Relaxed structures from a DFT study of these cases:
- a Si dangling bond (backed by one Ge, one O and one Si) with P in place of the Si near the interface of HfO2/SiO2 on Si0.5Ge0.5(001) strained to Si
- a Si dangling bond (backed by one Ge, one O and one Si) near the interface of HfO2/SiO2 on Si0.5Ge0.5(001) strained to Si

They can include metastable forms and reference structures, such as a clean host or a free molecule. Learned potentials proposed many of the starting structures, and made any amorphous part.

A periodic cell (Ge40H3Hf33O130PSi81, charge -2), relaxed in r2SCAN:
288
Lattice="10.8885 0 0 0 10.8885 0 1.0953 -0.3708 38.3968" pbc="T T T"
O 8.33 8.112 0.032
Si 9.479 9.26 0.15
Si 4.051 3.851 0.17
Si 4.054 9.427 0.249
Si 1.613 1.732 0.276
Si 1.991 7.047 0.257
Si 7.499 1.798 0.446
Si 9.133 3.604 0.448
Si 7.229 6.961 0.355
Si 2.844 0.082 1.506
Si 0.216 8.096 1.452
Ge 5.622 8.216 1.549
Si 8.497 0.029 1.579
Si 5.653 2.74 1.556
Si 3.046 5.473 1.587
Ge 0.09 2.787 1.686
Si 8.319 5.399 1.688
Si 4.261 1.376 2.918
Si 9.77 6.779 2.945
Ge 1.548 9.51 2.901
Ge 1.566 4.191 2.993
Ge 4.331 6.831 3.042
Ge 7.038 9.595 2.959
Ge 9.764 1.309 3.121
Ge 6.935 4.082 3.079
Si 5.576 0.003 4.343
Si 2.929 2.735 4.309
Si 8.402 8.157 4.301
Si 8.363 2.722 4.423
Si 0.161 5.47 4.417
Si 2.931 8.213 4.359
Ge 5.644 5.479 4.517
Ge 0.265 10.833 4.473
Ge 6.975 1.342 5.763
Ge 1.629 1.41 5.827
Ge 4.191 4.08 5.811
Si 9.714 4.081 5.808
Ge 1.569 6.835 5.763
Ge 7.081 6.877 5.848
Si 4.269 9.539 5.787
Ge 9.679 9.49 5.805
Si 2.961 -0.001 7.207
Si 8.347 0.005 7.179
Ge 5.61 2.721 7.194
Si 11.041 2.715 7.202
Si 8.394 5.429 7.218
Si 2.895 5.486 7.201
Ge 11.073 8.149 7.229
Si 5.6 8.187 7.206
Si 9.68 1.347 8.576
Ge 4.26 1.373 8.649
Ge 1.542 4.103 8.58
Ge 6.981 4.104 8.617
Si 4.258 6.809 8.588
Ge 7.008 9.535 8.596
Ge 1.568 9.558 8.614
Ge 9.69 6.798 8.662
Si 10.973 -0.045 9.974
Si 8.327 2.678 9.964
Si 2.927 2.798 9.999
Si 5.558 5.432 10.005
Si 2.944 8.168 9.973
Si 8.344 8.19 10.036
Ge 5.665 0.016 10.053
Ge 11.075 5.432 10.072
Ge 1.525 1.357 11.241
Ge 9.601 4.05 11.395
Ge 6.952 6.798 11.387
Ge 1.588 6.864 11.438
Ge 4.283 9.505 11.424
Ge 7.029 1.387 11.518
Si 4.256 4.102 11.478
Si 9.658 9.52 11.471
Si 2.895 0.069 12.65
Ge 11.011 2.628 12.702
Si 8.283 5.443 12.796
Si 2.937 5.507 12.848
Si 11.027 8.16 12.83
Si 8.323 -0.074 12.925
Si 5.584 2.733 12.882
Ge 5.65 8.157 12.916
Ge 1.452 4.106 14.034
Ge 1.588 9.6 14.057
Si 4.197 1.316 14.156
Si 9.707 6.717 14.172
Ge 9.721 1.277 14.262
Ge 6.937 4.121 14.297
Ge 4.181 6.878 14.393
Ge 7.031 9.499 14.477
Si 2.592 2.532 15.367
Si 0.522 0.194 15.533
Si 8.699 3.009 15.456
P 10.942 5.299 15.484
Si 3.246 8.792 15.543
Si 5.03 10.431 15.504
Si 5.829 5.765 15.651
Si 8.274 7.786 15.752
O 1.528 1.42 15.937
O 9.815 4.146 15.936
O 7.039 6.77 16.09
O 3.096 3.298 16.718
O 8.181 2.265 16.819
H 5.272 0.023 16.898
O 2.486 8.677 17.029
O 11.205 10.286 16.96
O 5.138 5.39 17.079
O 8.959 8.034 17.242
Si 1.293 9.371 17.897
Si 7.901 2.723 18.339
Si 2.628 3.351 18.264
O 6.514 3.555 18.301
O 10.076 5.89 18.345
O 1.11 3.953 18.398
Si 5.335 4.642 18.482
Si 9.818 7.479 18.51
O 11.24 8.244 18.575
O 9.279 3.448 18.837
O 2.715 1.865 18.877
O 3.85 4.177 18.972
Si 10.555 4.474 18.979
O 1.983 10.239 19.079
O 7.513 1.468 19.258
O 5.94 5.59 19.651
Si 2.114 0.759 19.873
O 9.022 7.727 19.941
O 0.619 1.3 20.241
O 6.718 10.057 20.293
Si 7.585 0.531 20.561
O 10.78 4.714 20.555
O 9.183 0.248 20.747
Si 6.42 5.182 21.147
O 2.986 0.602 21.218
Si 10.428 1.034 21.386
O 7.869 4.524 21.392
Si 9.235 7.98 21.535
Hf 6.041 8.792 21.629
O 5.327 4.143 21.784
O 6.425 6.651 21.855
O 10.415 8.933 21.892
O 7.135 1.201 21.952
O 3.301 5.747 22.009
O 10.061 2.413 22.232
Hf 9.757 4.46 22.157
O 4.185 8.224 22.191
O 9.357 6.573 22.396
O 7.902 8.566 22.371
O 2.884 3.144 22.512
Si 3.933 4.355 22.542
O 1.591 7.684 22.478
O 11.058 0.267 22.67
Si 3.058 7.182 22.699
O 5.464 10.254 22.889
Hf 3.195 1.042 23.145
Hf 0.73 9.226 23.442
O 11.325 4.809 23.477
O 2.619 9.95 23.601
Hf 7.622 6.641 23.665
Hf 6.643 0.844 23.849
O 4.982 1.962 23.877
O 1.606 1.809 24.064
O 3.886 4.585 24.201
O 6.502 5.014 24.154
Hf 10.464 1.534 24.292
O 8.444 1.992 24.326
O 8.891 4.871 24.28
O 3.389 7.207 24.372
O 5.92 7.621 24.368
Hf 1.881 3.816 24.51
Hf 4.475 9.206 24.451
O 11.498 7.828 24.981
Hf 10.468 6.031 25.061
O 8.772 7.463 25.112
O 10.672 10.595 25.066
O 6.243 10.152 25.222
Hf 7.525 3.605 25.339
Hf 5.077 5.936 25.319
O 3.746 0.346 25.353
O 11.022 3.077 25.59
O 1.416 5.486 25.793
O 6.615 1.68 25.865
Hf 4.556 2.212 25.997
O 2.726 3.023 26.255
O 5.621 4.03 26.281
Hf 2.187 7.325 26.341
O 3.749 8.773 26.353
O 6.734 6.29 26.649
O 3.792 6.036 26.842
O 9.831 6.007 26.937
O 8.623 9.787 26.85
Hf 6.807 -0.231 27.086
Hf 8.329 7.612 27.107
Hf 10.543 10.419 27.117
O 1.482 0.781 27.184
O 8.032 3.769 27.228
O 1.309 9.125 27.193
Hf 3.064 10.49 27.213
O 9.955 1.457 27.36
Hf 0.97 2.719 27.486
O 4.752 0.902 27.664
O 6.547 8.806 27.888
Hf 6.54 4.928 28.213
O 10.007 7.966 28.34
O 1.97 6.91 28.399
O 7.306 1.143 28.518
O 10.418 3.923 28.531
Hf 8.904 2.502 28.694
O 2.259 3.811 28.658
O 4.917 3.726 28.824
Hf 3.42 5.479 28.826
O 8.058 6.183 28.873
Hf 9.989 5.866 29.066
O 5.26 6.411 29.174
O 2.796 9.729 29.188
O 10.651 10.344 29.206
Hf 0.869 8.522 29.3
Hf 5.621 1.898 29.492
O 0.957 1.878 29.68
O 7.327 3.481 29.719
Hf 5.807 8.339 29.71
O 5.444 10.49 29.971
O 3.759 1.514 30.203
O 11.092 6.951 30.44
Hf 2.394 2.981 30.523
O 9.308 1.89 30.595
O 2.933 5.134 30.714
O 7.42 8.213 30.699
Hf 3.641 10.37 30.832
Hf 10.932 0.501 30.908
O 9.568 4.67 31.066
O 4.438 8.479 31.212
O 0.952 9.369 31.216
O 5.881 2.515 31.552
Hf 7.954 3.247 31.707
O 1.985 0.863 31.922
O 1.089 3.692 31.977
Si 10.607 4.504 32.281
Si 7.745 8.412 32.266
O 3.537 3.388 32.393
O 7.11 4.936 32.398
O 9.205 7.851 32.535
Hf 11.198 7.875 32.467
O 9.912 0.105 32.602
O 2.424 7.219 32.587
O 7.494 9.96 32.639
Si 4.87 2.609 32.832
Hf 2.542 5.189 32.784
O 7.834 1.713 32.947
O 11.266 5.816 32.944
O 3.249 9.844 33.02
O 6.535 7.598 33.084
Si 8.439 0.257 33.246
O 4.299 1.124 33.2
Si 2.786 0.482 33.309
O 4.761 5.95 33.263
Hf 4.088 7.958 33.278
O 9.797 3.582 33.381
Si 6.41 5.943 33.416
O 5.472 3.325 34.17
O 11.225 8.725 34.26
O 1.96 0.781 34.626
O 2.481 5.203 34.746
O 7.221 5.842 34.829
O 8.296 0.074 34.868
Si 10.016 3.435 35.045
O 3.454 7.62 35.137
O 11.541 2.878 35.384
O 3.517 2.544 35.639
O 8.815 2.515 35.574
O 9.68 4.919 35.571
O 9.292 7.468 35.565
Si 5.144 2.802 35.701
Si 10.79 8.14 35.695
O 6.224 1.567 35.825
Si 1.99 1.953 35.761
Si 8.526 6.057 35.791
Si 2.481 6.455 35.769
Si 7.837 1.246 35.884
O 11.857 6.975 36.04
O 10.856 9.211 36.943
O 5.48 3.794 36.951
O 1.904 1.248 37.214
O 2.902 5.888 37.231
O 7.92 5.958 37.291
O 8.167 0.786 37.382
H 5.755 9.607 37.403
H 10.697 3.65 37.506
O 4.035 7.936 38.206
O 3.959 2.367 38.38

A periodic cell (Ge40H3Hf33O130PSi81, charge -1, net moment 1 μB), relaxed in r2SCAN:
288
Lattice="10.8885 0 0 0 10.8885 0 1.0953 -0.3708 38.3968" pbc="T T T"
O 8.319 8.112 0.038
Si 9.469 9.258 0.15
Si 4.041 3.848 0.171
Si 4.042 9.425 0.244
Si 1.602 1.73 0.276
Si 1.979 7.043 0.255
Si 7.49 1.796 0.442
Si 9.123 3.604 0.445
Si 7.219 6.958 0.353
Si 2.834 0.08 1.505
Si 0.207 8.094 1.451
Ge 5.61 8.214 1.543
Si 8.485 0.029 1.579
Si 5.646 2.736 1.554
Si 3.034 5.473 1.587
Ge 0.079 2.786 1.684
Si 8.31 5.398 1.687
Si 4.253 1.372 2.919
Si 9.761 6.777 2.946
Ge 1.54 9.507 2.898
Ge 1.555 4.188 2.991
Ge 4.322 6.829 3.04
Ge 7.024 9.592 2.955
Ge 9.755 1.308 3.119
Ge 6.928 4.08 3.076
Si 5.574 0.006 4.347
Si 2.918 2.734 4.311
Si 8.39 8.157 4.302
Si 8.356 2.722 4.425
Si 0.159 5.473 4.418
Si 2.923 8.212 4.361
Ge 5.636 5.476 4.513
Ge 0.257 10.831 4.468
Ge 6.971 1.344 5.765
Ge 1.618 1.406 5.822
Ge 4.184 4.08 5.809
Si 9.71 4.082 5.807
Ge 1.564 6.836 5.766
Ge 7.07 6.872 5.843
Si 4.265 9.54 5.787
Ge 9.671 9.49 5.802
Si 2.953 0.003 7.205
Si 8.344 0.007 7.179
Ge 5.606 2.724 7.193
Si 11.041 2.717 7.201
Si 8.388 5.434 7.215
Si 2.892 5.489 7.202
Si 5.601 8.187 7.204
Ge 11.068 8.152 7.227
Si 9.68 1.347 8.577
Ge 4.257 1.374 8.646
Ge 1.541 4.104 8.579
Ge 6.978 4.105 8.615
Si 4.259 6.809 8.589
Ge 7.008 9.535 8.595
Ge 1.562 9.558 8.614
Ge 9.688 6.798 8.66
Ge 5.665 0.018 10.049
Si 10.978 -0.038 9.978
Si 8.325 2.682 9.964
Si 2.928 2.801 10
Si 5.564 5.438 10.007
Si 2.941 8.17 9.974
Si 8.345 8.192 10.038
Ge 11.074 5.433 10.069
Ge 1.529 1.363 11.243
Ge 9.603 4.053 11.395
Ge 6.955 6.802 11.39
Ge 1.586 6.862 11.434
Ge 4.284 9.509 11.42
Ge 7.027 1.387 11.512
Si 4.26 4.106 11.475
Si 9.663 9.522 11.47
Si 2.901 0.075 12.65
Ge 11.014 2.635 12.703
Si 8.288 5.447 12.8
Si 2.939 5.512 12.847
Si 11.036 8.162 12.83
Si 8.323 -0.065 12.923
Si 5.593 2.736 12.881
Ge 5.652 8.162 12.914
Ge 1.455 4.11 14.035
Ge 1.595 9.603 14.055
Si 4.205 1.319 14.156
Si 9.716 6.721 14.175
Ge 9.726 1.281 14.261
Ge 6.944 4.121 14.299
Ge 4.188 6.878 14.391
Ge 7.032 9.502 14.475
Si 2.596 2.535 15.368
Si 0.528 0.197 15.529
Si 8.705 3.01 15.46
P 10.949 5.302 15.488
Si 3.253 8.793 15.54
Si 5.038 10.437 15.508
Si 5.835 5.767 15.65
Si 8.277 7.792 15.754
O 1.537 1.418 15.935
O 9.819 4.15 15.936
O 7.047 6.77 16.087
O 3.098 3.304 16.716
O 8.189 2.266 16.822
H 5.28 0.027 16.902
O 2.492 8.681 17.024
O 11.206 10.285 16.952
O 5.141 5.396 17.076
O 8.958 8.042 17.245
Si 1.296 9.373 17.89
Si 7.904 2.731 18.34
Si 2.629 3.361 18.263
O 6.514 3.558 18.297
O 10.075 5.899 18.346
O 1.11 3.961 18.395
Si 5.337 4.647 18.478
Si 9.819 7.487 18.511
O 11.243 8.249 18.574
O 9.279 3.458 18.841
O 2.715 1.876 18.877
O 3.852 4.186 18.971
Si 10.556 4.482 18.976
O 1.985 10.245 19.069
O 7.517 1.479 19.267
O 5.945 5.595 19.647
Si 2.106 0.764 19.86
O 9.026 7.74 19.945
O 0.611 1.302 20.232
O 6.713 10.072 20.305
Si 7.579 0.547 20.57
O 10.785 4.722 20.553
O 9.174 0.257 20.774
Si 6.421 5.191 21.143
O 2.978 0.602 21.209
Si 10.431 1.041 21.388
O 7.869 4.535 21.399
Si 9.234 7.991 21.537
Hf 6.042 8.801 21.632
O 5.327 4.151 21.781
O 6.422 6.661 21.853
O 10.409 8.948 21.905
O 7.116 1.22 21.958
O 3.3 5.759 21.998
O 10.067 2.42 22.238
Hf 9.759 4.47 22.15
O 4.189 8.235 22.212
O 9.359 6.582 22.398
O 7.899 8.573 22.375
O 2.884 3.151 22.507
Si 3.93 4.366 22.531
O 1.592 7.695 22.478
O 11.081 0.281 22.667
Si 3.057 7.188 22.7
O 5.447 10.273 22.896
Hf 3.185 1.041 23.124
Hf 0.731 9.234 23.446
O 11.329 4.819 23.476
O 2.622 9.958 23.611
Hf 7.624 6.642 23.662
Hf 6.625 0.856 23.851
O 4.95 1.962 23.9
O 1.622 1.817 24.066
O 3.881 4.601 24.189
O 6.509 5.014 24.151
Hf 10.471 1.541 24.289
O 8.446 1.988 24.33
O 8.897 4.872 24.28
O 3.388 7.211 24.375
O 5.922 7.621 24.374
Hf 4.48 9.2 24.449
Hf 1.882 3.83 24.504
O 11.502 7.831 24.985
Hf 10.469 6.036 25.062
O 8.772 7.461 25.115
O 10.672 10.601 25.062
O 6.255 10.156 25.216
Hf 7.539 3.61 25.34
Hf 5.08 5.931 25.316
O 3.751 0.343 25.376
O 11.032 3.079 25.588
O 1.418 5.486 25.796
O 6.618 1.679 25.868
Hf 4.575 2.204 26.033
O 2.748 3.016 26.234
O 5.625 4.019 26.265
Hf 2.194 7.323 26.338
O 3.754 8.777 26.354
O 6.739 6.279 26.652
O 3.798 6.031 26.838
O 8.636 9.776 26.85
O 9.829 6.001 26.937
Hf 6.845 -0.237 27.081
Hf 8.336 7.595 27.11
Hf 10.557 10.421 27.116
O 1.491 0.778 27.176
O 8.035 3.762 27.232
O 1.318 9.123 27.195
Hf 3.06 10.48 27.226
O 9.961 1.455 27.359
Hf 0.976 2.717 27.485
O 4.738 0.894 27.673
O 6.535 8.818 27.883
Hf 6.547 4.92 28.219
O 10.01 7.953 28.346
O 1.982 6.909 28.398
O 7.305 1.139 28.516
O 10.426 3.917 28.528
O 2.274 3.799 28.647
Hf 8.913 2.498 28.702
O 4.937 3.687 28.794
Hf 3.419 5.475 28.822
O 8.061 6.177 28.875
Hf 9.993 5.858 29.076
O 5.263 6.396 29.174
O 2.806 9.726 29.193
O 10.657 10.338 29.201
Hf 0.871 8.515 29.305
Hf 5.634 1.887 29.523
O 0.962 1.871 29.672
O 7.336 3.473 29.727
Hf 5.804 8.333 29.713
O 5.449 10.49 29.984
O 3.764 1.511 30.213
O 11.104 6.94 30.439
Hf 2.395 2.974 30.524
O 9.315 1.884 30.596
O 2.94 5.119 30.707
O 7.419 8.206 30.693
Hf 3.646 10.367 30.843
Hf 10.937 0.493 30.91
O 9.573 4.669 31.06
O 4.44 8.474 31.211
O 0.952 9.363 31.215
O 5.885 2.51 31.561
Hf 7.964 3.245 31.72
O 1.984 0.858 31.922
O 1.091 3.689 31.975
Si 10.611 4.503 32.279
Si 7.747 8.403 32.263
O 3.537 3.382 32.393
O 7.109 4.93 32.398
O 9.207 7.84 32.526
Hf 11.2 7.871 32.474
O 9.915 0.096 32.6
O 2.427 7.214 32.584
O 7.498 9.951 32.634
Si 4.867 2.603 32.839
Hf 2.547 5.185 32.787
O 7.837 1.703 32.945
O 11.269 5.813 32.945
O 3.246 9.838 33.019
O 6.535 7.59 33.079
Si 8.442 0.246 33.246
O 4.296 1.116 33.199
Si 2.783 0.476 33.312
O 4.759 5.945 33.261
Hf 4.089 7.952 33.284
O 9.792 3.579 33.373
Si 6.409 5.937 33.416
O 5.47 3.32 34.174
O 11.222 8.722 34.261
O 1.955 0.775 34.627
O 2.478 5.197 34.745
O 7.216 5.838 34.829
O 8.294 0.066 34.867
Si 10.011 3.43 35.041
O 3.451 7.612 35.138
O 11.536 2.874 35.378
O 3.513 2.538 35.639
O 8.809 2.51 35.566
O 9.676 4.915 35.566
O 9.288 7.464 35.564
Si 5.14 2.796 35.705
Si 10.785 8.136 35.697
O 6.22 1.561 35.825
Si 1.985 1.949 35.761
Si 8.522 6.052 35.79
Si 2.476 6.449 35.77
Si 7.834 1.24 35.88
O 11.853 6.971 36.039
O 10.85 9.207 36.945
O 5.474 3.788 36.954
O 1.895 1.247 37.214
O 2.895 5.881 37.232
O 7.918 5.952 37.29
O 8.166 0.782 37.379
H 5.742 9.605 37.396
H 10.686 3.645 37.503
O 4.02 7.934 38.207
O 3.948 2.366 38.387

A periodic cell (Ge40H3Hf33O130PSi81), relaxed in r2SCAN:
288
Lattice="10.8885 0 0 0 10.8885 0 1.0953 -0.3708 38.3968" pbc="T T T"
O 2.838 2.738 0.01
O 8.302 8.116 0.057
Si 9.455 9.26 0.146
Si 4.027 3.849 0.169
Si 1.962 7.041 0.245
Si 4.027 9.427 0.236
Si 1.586 1.729 0.273
Si 7.204 6.956 0.349
Si 7.476 1.796 0.431
Si 9.108 3.605 0.442
Si 0.194 8.093 1.445
Si 2.821 0.081 1.501
Si 5.637 2.735 1.548
Ge 5.592 8.211 1.537
Si 8.467 0.031 1.575
Si 3.016 5.476 1.583
Ge 0.062 2.783 1.68
Si 8.297 5.399 1.685
Si 4.242 1.369 2.917
Si 9.75 6.777 2.944
Ge 1.529 9.504 2.892
Ge 7.005 9.589 2.949
Ge 1.539 4.185 2.984
Ge 4.306 6.828 3.036
Ge 9.739 1.307 3.115
Ge 6.918 4.077 3.071
Si 2.902 2.733 4.311
Si 8.372 8.156 4.301
Si 5.571 0.011 4.352
Si 8.345 2.722 4.426
Si 0.156 5.478 4.418
Si 2.91 8.212 4.364
Ge 5.622 5.471 4.503
Ge 0.244 10.826 4.458
Ge 6.966 1.346 5.768
Ge 1.601 1.398 5.811
Ge 4.174 4.078 5.805
Si 9.707 4.084 5.803
Ge 1.557 6.836 5.768
Ge 7.054 6.863 5.832
Si 4.259 9.54 5.785
Ge 9.662 9.489 5.796
Si 2.939 0.01 7.201
Si 8.341 0.01 7.178
Ge 5.6 2.726 7.19
Si 11.044 2.717 7.197
Si 8.379 5.439 7.209
Si 2.888 5.491 7.202
Si 5.604 8.185 7.199
Ge 11.06 8.154 7.223
Si 9.684 1.346 8.578
Ge 4.254 1.373 8.642
Ge 1.542 4.102 8.578
Ge 6.975 4.104 8.611
Si 4.261 6.806 8.591
Ge 7.01 9.532 8.592
Ge 1.553 9.555 8.613
Ge 9.686 6.795 8.657
Ge 5.665 0.016 10.041
Si 10.99 -0.027 9.987
Si 8.323 2.684 9.967
Si 2.932 2.803 10.002
Si 5.575 5.445 10.012
Si 2.936 8.17 9.979
Si 8.347 8.191 10.042
Ge 11.072 5.43 10.065
Ge 1.537 1.37 11.251
Ge 9.605 4.053 11.397
Ge 6.961 6.804 11.398
Ge 1.584 6.853 11.429
Ge 4.287 9.511 11.416
Ge 7.023 1.382 11.503
Si 4.271 4.111 11.47
Si 9.675 9.521 11.469
Si 2.91 0.079 12.653
Ge 11.019 2.639 12.709
Si 8.295 5.449 12.81
Si 2.944 5.516 12.848
Si 11.051 8.16 12.831
Si 8.325 -0.058 12.92
Si 5.607 2.737 12.88
Ge 5.655 8.164 12.914
Ge 1.462 4.113 14.038
Ge 1.608 9.602 14.053
Si 4.218 1.321 14.16
Si 9.73 6.721 14.18
Ge 9.734 1.28 14.261
Ge 6.952 4.118 14.306
Ge 4.198 6.877 14.392
Ge 7.035 9.5 14.475
Si 2.604 2.538 15.374
Si 0.537 0.192 15.528
Si 8.712 3.003 15.47
P 10.959 5.299 15.498
Si 3.266 8.795 15.541
Si 5.056 10.443 15.518
Si 5.841 5.765 15.657
Si 8.286 7.793 15.762
O 1.548 1.413 15.925
O 9.827 4.147 15.924
O 7.059 6.766 16.078
O 3.097 3.31 16.718
O 8.202 2.256 16.827
H 5.3 0.035 16.909
O 11.212 10.279 16.944
O 2.505 8.692 17.018
O 5.137 5.407 17.076
O 8.966 8.045 17.244
Si 1.303 9.373 17.891
Si 7.905 2.734 18.344
Si 2.629 3.365 18.269
O 6.519 3.567 18.266
O 10.077 5.9 18.336
O 1.112 3.967 18.392
Si 5.341 4.65 18.478
Si 9.826 7.487 18.515
O 11.254 8.243 18.563
O 9.281 3.462 18.835
O 2.712 1.877 18.873
O 3.857 4.186 18.969
Si 10.558 4.486 18.981
O 1.988 10.25 19.065
O 7.504 1.492 19.273
O 5.954 5.593 19.643
Si 2.104 0.768 19.863
O 9.033 7.744 19.942
O 0.608 1.304 20.228
O 6.706 10.08 20.306
Si 7.573 0.555 20.576
O 10.786 4.731 20.553
O 9.169 0.268 20.77
Si 6.423 5.196 21.145
O 2.977 0.605 21.207
Si 10.428 1.047 21.387
O 7.871 4.54 21.396
Si 9.236 7.999 21.537
Hf 6.04 8.81 21.638
O 5.327 4.158 21.778
O 6.423 6.669 21.848
O 10.411 8.956 21.898
O 7.11 1.227 21.963
O 3.299 5.766 21.992
O 10.066 2.428 22.235
Hf 9.759 4.476 22.154
O 4.188 8.242 22.21
O 9.358 6.589 22.395
O 7.9 8.583 22.373
O 2.885 3.155 22.504
Si 3.928 4.373 22.528
O 1.59 7.702 22.476
O 11.079 0.287 22.665
Si 3.055 7.193 22.697
O 5.436 10.286 22.901
Hf 3.183 1.046 23.123
Hf 0.729 9.239 23.445
O 11.33 4.827 23.474
O 2.62 9.964 23.613
Hf 7.625 6.65 23.661
Hf 6.616 0.864 23.856
O 4.94 1.969 23.91
O 1.622 1.823 24.064
O 6.51 5.022 24.147
O 3.878 4.611 24.184
Hf 10.47 1.547 24.288
O 8.443 1.992 24.33
O 8.898 4.877 24.275
O 3.387 7.217 24.372
O 5.921 7.629 24.37
Hf 4.477 9.204 24.45
Hf 1.881 3.838 24.503
O 11.501 7.835 24.983
Hf 10.468 6.041 25.063
O 8.772 7.464 25.115
O 10.669 10.607 25.059
O 6.256 10.162 25.215
Hf 7.541 3.618 25.339
Hf 5.079 5.936 25.312
O 3.75 0.348 25.381
O 11.033 3.084 25.586
O 1.418 5.489 25.796
O 6.618 1.683 25.871
Hf 4.58 2.209 26.049
O 2.753 3.017 26.226
O 5.625 4.022 26.256
Hf 2.194 7.327 26.336
O 3.753 8.783 26.353
O 6.738 6.281 26.65
O 3.798 6.035 26.834
O 8.638 9.776 26.849
O 9.826 6.002 26.937
Hf 6.854 -0.237 27.081
Hf 8.335 7.594 27.111
Hf 10.558 10.426 27.114
O 1.49 0.782 27.172
O 8.033 3.764 27.232
O 1.316 9.126 27.194
Hf 3.055 10.482 27.228
O 9.958 1.459 27.357
Hf 0.973 2.721 27.483
O 4.727 0.895 27.676
O 6.529 8.824 27.882
Hf 6.545 4.921 28.217
O 10.008 7.951 28.348
O 1.98 6.911 28.397
O 7.3 1.139 28.516
O 10.424 3.919 28.528
O 2.275 3.797 28.644
Hf 8.911 2.5 28.703
O 4.94 3.672 28.776
Hf 3.413 5.478 28.817
O 8.058 6.178 28.875
Hf 9.989 5.86 29.078
O 5.259 6.393 29.172
O 2.805 9.728 29.191
O 10.655 10.34 29.198
Hf 0.868 8.517 29.305
Hf 5.632 1.886 29.53
O 0.958 1.872 29.67
O 7.332 3.474 29.729
Hf 5.798 8.333 29.712
O 5.445 10.491 29.986
O 3.762 1.513 30.219
O 11.102 6.941 30.441
Hf 2.39 2.975 30.523
O 9.311 1.885 30.597
O 2.941 5.118 30.704
O 7.413 8.204 30.692
Hf 3.641 10.368 30.843
Hf 10.932 0.495 30.909
O 9.567 4.672 31.061
O 4.435 8.474 31.211
O 0.949 9.366 31.213
O 5.88 2.513 31.565
Hf 7.96 3.248 31.719
O 1.978 0.862 31.924
O 1.086 3.695 31.972
Si 10.606 4.507 32.279
Si 7.74 8.405 32.261
O 3.53 3.384 32.395
O 7.105 4.931 32.401
O 9.2 7.844 32.528
Hf 11.193 7.873 32.469
O 9.911 0.095 32.599
O 2.422 7.218 32.584
O 7.491 9.954 32.63
Si 4.861 2.607 32.84
Hf 2.542 5.189 32.781
O 7.834 1.707 32.949
O 11.262 5.817 32.947
O 3.243 9.841 33.021
O 6.529 7.593 33.079
Si 8.436 0.247 33.241
O 4.291 1.122 33.209
Si 2.778 0.479 33.312
O 4.752 5.947 33.262
Hf 4.084 7.955 33.281
O 9.789 3.582 33.374
Si 6.402 5.94 33.414
O 5.461 3.325 34.177
O 11.217 8.721 34.264
O 1.949 0.777 34.629
O 2.467 5.197 34.742
O 7.207 5.84 34.831
O 8.287 0.065 34.864
Si 10.005 3.431 35.038
O 3.445 7.613 35.14
O 11.528 2.877 35.387
O 8.805 2.51 35.571
O 9.668 4.914 35.571
O 9.281 7.464 35.574
O 3.506 2.539 35.653
Si 5.132 2.797 35.703
Si 10.78 8.135 35.695
O 6.214 1.565 35.83
Si 1.976 1.951 35.758
Si 8.514 6.052 35.786
Si 2.469 6.449 35.763
Si 7.827 1.241 35.872
O 11.849 6.976 36.051
O 10.836 9.207 36.948
O 5.463 3.787 36.961
O 1.883 1.247 37.216
O 2.889 5.876 37.228
O 7.909 5.951 37.291
O 8.156 0.778 37.375
H 5.729 9.606 37.391
H 10.678 3.65 37.505
O 3.999 7.938 38.214
